Relaxed structures: I4/mcm Ta2Ni(110) on P63/mmc C(0001)

1 cell of Ta2Ni(110) on 4 of C(0001), with [1-11] along [11-20]; the film is strained by +1.7% and −2.4% in the plane and +0.9% along its normal. The learned potential PET-MAD placed the film on the substrate, for up to three pairs of terminations. DFT then relaxed up to 6 Å on each side of the interface, with the rest of the substrate held and the rest of the film rigid, and the same atoms of each slab alone.

The interface (32 C, 6 Ni and 12 Ta atoms), relaxed in r2SCAN+rVV10:
50
Lattice="4.912 0 0 -2.456 4.2539 0 0 0 38.4" pbc="T T F"
C -0.019 1.413 7.378
C 2.437 1.413 7.378
C 1.209 2.122 7.378
C 3.665 2.122 7.378
C -1.247 3.541 7.378
C 1.209 3.541 7.378
C -0.019 4.249 7.378
C 2.437 4.249 7.378
C 1.222 0.707 10.881
C 3.678 0.707 10.881
C 1.222 2.125 10.881
C 3.678 2.125 10.881
C -0.006 2.834 10.881
C 2.45 2.834 10.881
C -0.006 4.252 10.881
C 2.45 4.252 10.881
C 0.025 0.014 14.234
C 2.481 0.014 14.231
C 0.022 1.434 14.236
C 2.478 1.433 14.233
C -1.203 2.141 14.234
C 1.253 2.141 14.235
C -1.206 3.56 14.232
C 1.251 3.56 14.233
C 1.219 0.693 17.527
C 3.657 0.699 17.536
C -0.023 2.844 17.532
C -0.025 4.245 17.456
C 1.205 2.119 17.631
C 3.665 2.118 17.601
C 2.437 2.83 17.587
C 2.435 4.25 17.608
Ta -0.034 1.399 19.688
Ta 2.324 2.739 19.894
Ta -0.069 4.184 21.029
Ni 3.647 2.07 21.941
Ni 2.407 4.223 21.926
Ta 1.199 2.086 22.701
Ta 3.574 0.615 24.124
Ta -1.237 3.529 24.106
Ta 1.18 2.075 25.504
Ni 3.632 2.076 26.311
Ni 2.406 4.204 26.311
Ta -0.047 4.204 27.094
Ta -0.008 1.394 28.475
Ta 2.357 2.759 28.473
Ta -0.052 4.204 29.807
Ni 3.636 2.08 30.702
Ni 2.404 4.204 30.702
Ta 1.179 2.077 31.148

The strained slab of I4/mcm Ta2Ni(110) alone (6 Ni and 12 Ta atoms), relaxed in r2SCAN+rVV10:
18
Lattice="4.912 0 0 -2.456 4.2539 0 0 0 25.6" pbc="T T F"
Ta 0.045 1.433 7.121
Ta 2.363 2.751 7.121
Ta -0.024 4.219 8.157
Ni 3.66 2.092 9.207
Ni 2.432 4.219 9.203
Ta 1.204 2.092 9.951
Ta 3.611 0.642 11.373
Ta -1.202 3.544 11.373
Ta 1.205 2.091 12.765
Ni 3.657 2.092 13.572
Ni 2.431 4.22 13.571
Ta -0.022 4.22 14.354
Ta 0.017 1.41 15.735
Ta 2.383 2.776 15.734
Ta -0.027 4.221 17.067
Ni 3.661 2.096 17.963
Ni 2.429 4.22 17.962
Ta 1.205 2.093 18.408

The interface (32 C, 6 Ni and 12 Ta atoms), relaxed in r2SCAN+rVV10:
50
Lattice="4.912 0 0 -2.456 4.2539 0 0 0 38.4" pbc="T T F"
C -0.019 1.413 7.153
C 2.437 1.413 7.153
C 1.209 2.122 7.153
C 3.665 2.122 7.153
C -1.247 3.541 7.153
C 1.209 3.541 7.153
C -0.019 4.249 7.153
C 2.437 4.249 7.153
C 1.222 0.707 10.657
C 3.678 0.707 10.657
C 1.222 2.125 10.656
C 3.678 2.125 10.656
C -0.006 2.834 10.657
C 2.45 2.834 10.657
C -0.006 4.252 10.656
C 2.45 4.252 10.656
C -0.015 1.368 14.077
C 2.441 1.368 14.077
C 1.215 2.075 14.076
C 3.671 2.075 14.077
C -1.243 3.495 14.077
C 1.213 3.494 14.077
C -0.013 4.202 14.076
C 2.443 4.202 14.076
C 0.993 0.566 17.427
C 3.448 0.572 17.446
C 0.996 1.979 17.445
C 3.451 1.985 17.433
C -0.241 2.69 17.434
C 2.225 2.69 17.448
C -0.238 4.115 17.444
C 2.229 4.115 17.433
Ta 0.987 3.364 19.665
Ni -0.248 1.228 20.394
Ni -1.474 3.353 20.387
Ta 2.201 1.226 21.217
Ta -0.195 2.675 22.555
Ta 2.15 4.02 22.552
Ta 2.204 1.221 23.95
Ni -0.254 1.22 24.757
Ni -1.479 3.348 24.756
Ta 0.979 3.347 25.565
Ta 1.029 0.543 26.915
Ta 3.38 1.9 26.915
Ta 0.976 3.349 28.356
Ni -0.251 1.222 29.079
Ni -1.48 3.348 29.079
Ta 2.208 1.224 30.127
Ta -0.157 2.696 31.134
Ta 2.108 4.004 31.132

The strained slab of I4/mcm Ta2Ni(110) alone (6 Ni and 12 Ta atoms), relaxed in r2SCAN+rVV10:
18
Lattice="4.912 0 0 -2.456 4.2539 0 0 0 25.6" pbc="T T F"
Ta 0.757 3.178 7.119
Ni -0.471 1.051 7.587
Ni -1.699 3.178 7.589
Ta 1.984 1.052 8.495
Ta -0.421 2.501 9.822
Ta 1.934 3.855 9.822
Ta 1.984 1.051 11.235
Ni -0.473 1.051 12.033
Ni -1.699 3.179 12.032
Ta 0.76 3.177 12.84
Ta 0.809 0.373 14.191
Ta 3.161 1.73 14.191
Ta 0.757 3.18 15.632
Ni -0.471 1.052 16.355
Ni -1.699 3.178 16.355
Ta 1.988 1.054 17.403
Ta -0.376 2.527 18.41
Ta 1.889 3.834 18.408

The interface (32 C, 6 Ni and 12 Ta atoms), relaxed in r2SCAN+rVV10:
50
Lattice="4.912 0 0 -2.456 4.2539 0 0 0 38.4" pbc="T T F"
C -0.019 1.413 6.958
C 2.437 1.413 6.958
C 1.209 2.122 6.958
C 3.665 2.122 6.958
C -1.247 3.541 6.958
C 1.209 3.541 6.958
C -0.019 4.249 6.958
C 2.437 4.249 6.958
C 1.222 0.707 10.462
C 3.678 0.707 10.462
C 1.222 2.125 10.461
C 3.678 2.125 10.461
C -0.006 2.834 10.462
C 2.45 2.834 10.462
C -0.006 4.252 10.461
C 2.45 4.252 10.461
C 0.011 0.019 13.921
C 2.467 0.019 13.921
C 0.009 1.438 13.921
C 2.465 1.439 13.92
C -1.217 2.146 13.92
C 1.239 2.146 13.919
C -1.219 3.566 13.921
C 1.237 3.565 13.921
C 0.095 0.088 17.313
C 2.558 0.097 17.308
C 1.328 0.81 17.31
C 3.777 0.802 17.308
C -1.138 2.222 17.313
C 1.332 2.225 17.253
C 0.105 2.93 17.31
C 2.547 2.928 17.252
Ni 0.738 0.462 19.354
Ni -0.489 2.591 19.351
Ta 3.196 0.465 20.202
Ta 0.777 1.907 21.49
Ta -1.75 3.275 21.494
Ta 3.201 0.466 22.896
Ni 0.745 0.467 23.684
Ni -0.482 2.593 23.69
Ta 1.974 2.593 24.495
Ta -0.529 1.148 25.888
Ta -0.441 4.038 25.888
Ta 1.974 2.594 27.24
Ni 0.743 0.466 28.086
Ni -0.484 2.592 28.085
Ta 3.199 0.466 28.839
Ta 0.774 1.902 30.264
Ta -1.743 3.281 30.262
Ta 3.199 0.464 31.391

The strained slab of I4/mcm Ta2Ni(110) alone (6 Ni and 12 Ta atoms), relaxed in r2SCAN+rVV10:
18
Lattice="4.912 0 0 -2.456 4.2539 0 0 0 25.6" pbc="T T F"
Ni 0.762 0.48 6.803
Ni -0.467 2.607 6.797
Ta 3.22 0.477 7.6
Ta 0.807 1.923 8.904
Ta -1.736 3.285 8.904
Ta 3.22 0.476 10.28
Ni 0.764 0.477 11.083
Ni -0.464 2.604 11.089
Ta 1.993 2.603 11.887
Ta -0.51 1.158 13.28
Ta -0.421 4.048 13.28
Ta 1.993 2.604 14.632
Ni 0.762 0.476 15.478
Ni -0.466 2.602 15.477
Ta 3.218 0.476 16.231
Ta 0.793 1.912 17.656
Ta -1.724 3.291 17.654
Ta 3.218 0.474 18.783
